Relaxed structures: P4/mmm TiAl(110) on Im-3m W(110)

4 cells of TiAl(110) on 9 of W(110), with [1-10] along [1-12]; the film is strained by +1.0% and −2.5% in the plane and +0.9% along its normal. The learned potential PET-MAD placed the film on the substrate, for up to three pairs of terminations. DFT then relaxed up to 6 Å on each side of the interface, with the rest of the substrate held and the rest of the film rigid, and the same atoms of each slab alone.

The interface (24 Al, 24 Ti and 54 W atoms), relaxed in r2SCAN+rVV10:
102
Lattice="0 7.7376 0 -8.2069 0 0 0 0 38.4" pbc="T T F"
W -7.294 1.292 7.523
W -4.559 1.292 7.523
W -1.823 1.292 7.523
W -8.206 3.872 7.523
W -5.47 3.872 7.523
W -2.735 3.872 7.523
W -6.382 6.451 7.523
W -3.647 6.451 7.523
W -0.911 6.451 7.523
W -8.206 0.001 9.674
W -5.47 0.001 9.674
W -2.734 0.001 9.674
W -6.382 2.58 9.674
W -3.646 2.58 9.674
W -0.911 2.58 9.674
W -7.294 5.16 9.674
W -4.558 5.16 9.674
W -1.823 5.16 9.674
W -7.295 1.29 11.902
W -4.559 1.29 11.902
W -1.824 1.29 11.902
W -5.471 3.869 11.902
W -2.736 3.869 11.902
W 0 3.869 11.902
W -6.383 6.448 11.902
W -3.647 6.448 11.902
W -0.912 6.448 11.902
W -8.204 0.001 14.132
W -5.471 0 14.135
W -6.378 2.581 14.136
W -3.65 2.579 14.136
W -0.91 2.579 14.132
W -7.293 5.159 14.136
W -4.564 5.157 14.136
W -1.826 5.159 14.132
W -2.738 7.736 14.132
W -7.279 1.292 16.362
W -4.556 1.291 16.382
W -1.832 1.296 16.352
W -8.198 3.877 16.36
W -5.471 3.869 16.386
W -2.745 3.861 16.36
W -6.386 6.447 16.382
W -3.663 6.447 16.362
W -0.904 6.442 16.351
W -2.7 0.008 18.542
W -0.899 2.606 18.544
W -1.836 5.133 18.544
W -0.036 7.731 18.541
W -3.65 2.524 18.643
W -6.421 2.571 18.588
W -7.292 5.215 18.642
W -4.522 5.168 18.589
W -5.471 0.001 18.676
Al -1.635 1.546 20.788
Ti -7.811 3.655 20.822
Ti -3.133 4.088 20.822
Al -1.103 6.199 20.788
Ti -7.25 0.334 20.91
Al -5.232 2.087 20.924
Al -5.713 5.658 20.923
Ti -3.695 7.411 20.912
Al -5.473 0.004 22.993
Al -1.369 0.004 22.967
Ti -3.399 1.94 22.968
Ti -7.537 1.958 23.031
Al -5.472 3.873 22.968
Al -1.369 3.872 23.003
Ti -7.546 5.805 22.968
Ti -3.407 5.787 23.031
Ti -7.482 0.008 24.997
Al -1.381 1.92 24.975
Al -5.463 1.958 24.97
Ti -7.555 3.868 25.001
Ti -3.39 3.877 25.001
Al -5.482 5.787 24.97
Al -1.357 5.825 24.975
Ti -3.462 7.736 24.997
Al -5.473 0.004 26.989
Al -1.37 0.004 26.989
Ti -7.523 1.938 26.986
Ti -3.42 1.938 26.986
Al -5.473 3.873 26.989
Al -1.37 3.873 26.989
Ti -7.523 5.807 26.986
Ti -3.42 5.807 26.986
Ti -7.526 0.004 28.975
Ti -3.423 0.004 28.975
Al -5.474 1.938 29
Al -1.37 1.938 29
Ti -7.526 3.873 28.975
Ti -3.423 3.873 28.975
Al -5.474 5.807 29
Al -1.37 5.807 29
Al -5.476 0.003 30.95
Al -1.373 0.003 30.95
Al -5.476 3.872 30.95
Al -1.373 3.872 30.95
Ti -7.528 1.936 30.959
Ti -3.425 1.936 30.959
Ti -7.528 5.805 30.959
Ti -3.425 5.805 30.959

The strained slab of P4/mmm TiAl(110) alone (24 Al and 24 Ti atoms), relaxed in r2SCAN+rVV10:
48
Lattice="0 7.7376 0 -8.2069 0 0 0 0 23.04" pbc="T T F"
Ti -7.523 0.004 6.571
Ti -3.42 0.004 6.571
Al -5.472 1.938 6.553
Al -1.368 1.938 6.553
Ti -7.524 3.873 6.571
Ti -3.42 3.873 6.571
Al -5.472 5.807 6.553
Al -1.368 5.808 6.553
Al -5.471 0.004 8.484
Al -1.368 0.004 8.484
Ti -7.523 1.938 8.539
Ti -3.42 1.938 8.54
Al -5.471 3.873 8.484
Al -1.368 3.873 8.484
Ti -7.523 5.807 8.54
Ti -3.42 5.807 8.54
Ti -7.523 0.004 10.52
Ti -3.42 0.004 10.52
Al -5.471 1.938 10.51
Al -1.368 1.938 10.51
Ti -7.523 3.873 10.52
Ti -3.419 3.873 10.52
Al -5.471 5.807 10.51
Al -1.368 5.807 10.51
Al -5.472 0.004 12.505
Al -1.368 0.004 12.505
Ti -7.522 1.938 12.503
Ti -3.418 1.938 12.503
Al -5.472 3.873 12.505
Al -1.368 3.873 12.505
Ti -7.522 5.807 12.503
Ti -3.418 5.807 12.503
Ti -7.525 0.004 14.492
Ti -3.421 0.004 14.492
Al -5.472 1.938 14.517
Al -1.369 1.938 14.517
Ti -7.525 3.873 14.492
Ti -3.421 3.873 14.492
Al -5.472 5.807 14.517
Al -1.369 5.807 14.517
Al -5.475 0.004 16.466
Al -1.371 0.004 16.466
Ti -7.526 1.936 16.476
Ti -3.423 1.936 16.476
Al -5.475 3.872 16.466
Al -1.371 3.872 16.466
Ti -7.526 5.805 16.476
Ti -3.423 5.805 16.476
